Relaxed crystal structures

CdZnSbAs (P212121), relaxed in r2SCAN:
{"group": "P2_12_12_1", "cell": {"a": 6.43, "b": 7.713, "c": 8.468}, "sites": [["Zn", "4a", 0.5582, 0.1361, 0.8177], ["As", "4a", 0.1224, 0.0597, 0.14], ["Cd", "4a", 0.5004, 0.9156, 0.1154], ["Sb", "4a", 0.8726, 0.9379, 0.9209]]}

SrZnSbI (P-3m1), relaxed in r2SCAN:
{"group": "P-3m1", "cell": {"a": 4.565, "c": 15.219}, "sites": [["Zn", "2d", "1/3", "2/3", 0.0679], ["Sb", "2d", "1/3", "2/3", 0.8847], ["Sr", "2c", 0, 0, 0.2528], ["I", "2d", "1/3", "2/3", 0.3786]]}

MgZnSbI (P-3m1), relaxed in r2SCAN:
{"group": "P-3m1", "cell": {"a": 4.293, "c": 14.313}, "sites": [["Zn", "2d", "1/3", "2/3", 0.0597], ["Sb", "2d", "1/3", "2/3", 0.8679], ["Mg", "2c", 0, 0, 0.2536], ["I", "2d", "1/3", "2/3", 0.3671]]}

MgZnAsBr (P-3m1), relaxed in r2SCAN:
{"group": "P-3m1", "cell": {"a": 3.999, "c": 13.132}, "sites": [["Zn", "2d", "1/3", "2/3", 0.064], ["As", "2d", "1/3", "2/3", 0.8667], ["Mg", "2c", 0, 0, 0.2569], ["Br", "2d", "1/3", "2/3", 0.3669]]}

MgZnAsI (P-3m1), relaxed in r2SCAN:
{"group": "P-3m1", "cell": {"a": 4.088, "c": 13.921}, "sites": [["Zn", "2d", "1/3", "2/3", 0.0608], ["As", "2d", "1/3", "2/3", 0.8756], ["Mg", "2c", 0, 0, 0.2391], ["I", "2d", "1/3", "2/3", 0.3612]]}

CaZnSbBr (P-3m1), relaxed in r2SCAN:
{"group": "P-3m1", "cell": {"a": 4.397, "c": 13.872}, "sites": [["Zn", "2d", "1/3", "2/3", 0.0699], ["Sb", "2d", "1/3", "2/3", 0.8694], ["Ca", "2c", 0, 0, 0.2727], ["Br", "2d", "1/3", "2/3", 0.3786]]}

CaZnSbH (R-3m), relaxed in r2SCAN:
{"group": "R-3m", "cell": {"a": 4.336, "c": 31.649}, "sites": [["Zn", "6c", 0, 0, 0.6971], ["Sb", "6c", 0, 0, 0.6091], ["Ca", "6c", 0, 0, 0.1195], ["H", "6c", 0, 0, 0.8091]]}

SrZnSbH (R-3m), relaxed in r2SCAN:
{"group": "R-3m", "cell": {"a": 4.431, "c": 33.338}, "sites": [["Zn", "6c", 0, 0, 0.6973], ["Sb", "6c", 0, 0, 0.6131], ["Sr", "6c", 0, 0, 0.1171], ["H", "6c", 0, 0, 0.8084]]}

SrZnSbF (R-3m), relaxed in r2SCAN:
{"group": "R-3m", "cell": {"a": 4.391, "c": 33.445}, "sites": [["Zn", "6c", 0, 0, 0.6969], ["Sb", "6c", 0, 0, 0.6129], ["Sr", "6c", 0, 0, 0.1182], ["F", "6c", 0, 0, 0.8092]]}

MgZnAsI (P3m1), relaxed in r2SCAN:
{"group": "P3m1", "cell": {"a": 4.055, "c": 7}, "sites": [["Mg", "1a", 0, 0, 0], ["I", "1b", "1/3", "2/3", 0.2671], ["Zn", "1b", "1/3", "2/3", 0.6747], ["As", "1c", "2/3", "1/3", 0.7825]]}

MgZnAsI (R-3m), relaxed in r2SCAN:
{"group": "R-3m", "cell": {"a": 4.088, "c": 41.806}, "sites": [["Zn", "6c", 0, 0, 0.6869], ["As", "6c", 0, 0, 0.6252], ["Mg", "6c", 0, 0, 0.0796], ["I", "6c", 0, 0, 0.7869]]}
